Relaxed structures: Mg2In2S3Te2

In Mg2In2S3Te2, every S atom was replaced by O or Se. Each began in the structure of Mg2In2S3Te2, and the atoms and the lattice relaxed within its symmetry.

Mg2In2S3Te2 (P-3m1), relaxed in r2SCAN+D3(BJ) (VASP):
{"group": "P-3m1", "cell": {"a": 4.043, "c": 16.523}, "sites": [["In", "2d", "1/3", "2/3", 0.696], ["Mg", "2d", "1/3", "2/3", 0.0879], ["S", "1a", 0, 0, 0], ["S", "2d", "1/3", "2/3", 0.84], ["Te", "2d", "1/3", "2/3", 0.3949]]}

Mg2In2O3Te2 (P-3m1), unstable to distortion according to a learned potential, relaxed in rev-vdW-DF2 (VASP):
{"group": "P-3m1", "cell": {"a": 3.137, "c": 19.567}, "sites": [["In", "2d", "1/3", "2/3", 0.7811], ["Mg", "2d", "1/3", "2/3", 0.0621], ["O", "1a", 0, 0, 0], ["O", "2d", "1/3", "2/3", 0.8849], ["Te", "2d", "1/3", "2/3", 0.402]]}

Mg2In2O3Te2 (P-3m1), unstable to distortion according to a learned potential, relaxed in BEEF-vdW (VASP):
{"group": "P-3m1", "cell": {"a": 3.176, "c": 20.133}, "sites": [["In", "2d", "1/3", "2/3", 0.7853], ["Mg", "2d", "1/3", "2/3", 0.061], ["O", "1a", 0, 0, 0], ["O", "2d", "1/3", "2/3", 0.8871], ["Te", "2d", "1/3", "2/3", 0.3999]]}

Mg2In2Se3Te2 (P-3m1), relaxed in BEEF-vdW (VASP):
{"group": "P-3m1", "cell": {"a": 4.243, "c": 17.637}, "sites": [["In", "2d", "1/3", "2/3", 0.6938], ["Mg", "2d", "1/3", "2/3", 0.0897], ["Se", "1a", 0, 0, 0], ["Se", "2d", "1/3", "2/3", 0.8387], ["Te", "2d", "1/3", "2/3", 0.3891]]}

Mg2In2Se3Te2 (P-3m1), held on the lattice of Mg2In2S3Te2, relaxed in r2SCAN+D3(BJ) (VASP):
{"group": "P-3m1", "cell": {"a": 4.043, "c": 16.524}, "sites": [["In", "2d", "1/3", "2/3", 0.6819], ["Mg", "2d", "1/3", "2/3", 0.0921], ["Se", "1a", 0, 0, 0], ["Se", "2d", "1/3", "2/3", 0.8314], ["Te", "2d", "1/3", "2/3", 0.4075]]}

Mg2In2Se3Te2 (P-3m1), held on the lattice of Mg2In2S3Te2, relaxed in rev-vdW-DF2 (VASP):
{"group": "P-3m1", "cell": {"a": 4.066, "c": 16.506}, "sites": [["In", "2d", "1/3", "2/3", 0.68], ["Mg", "2d", "1/3", "2/3", 0.0928], ["Se", "1a", 0, 0, 0], ["Se", "2d", "1/3", "2/3", 0.8313], ["Te", "2d", "1/3", "2/3", 0.411]]}

Mg2In2Se3Te2 (P-3m1), held on the lattice of Mg2In2S3Te2, relaxed in BEEF-vdW (VASP):
{"group": "P-3m1", "cell": {"a": 4.117, "c": 17.163}, "sites": [["In", "2d", "1/3", "2/3", 0.6854], ["Mg", "2d", "1/3", "2/3", 0.0918], ["Se", "1a", 0, 0, 0], ["Se", "2d", "1/3", "2/3", 0.833], ["Te", "2d", "1/3", "2/3", 0.4029]]}
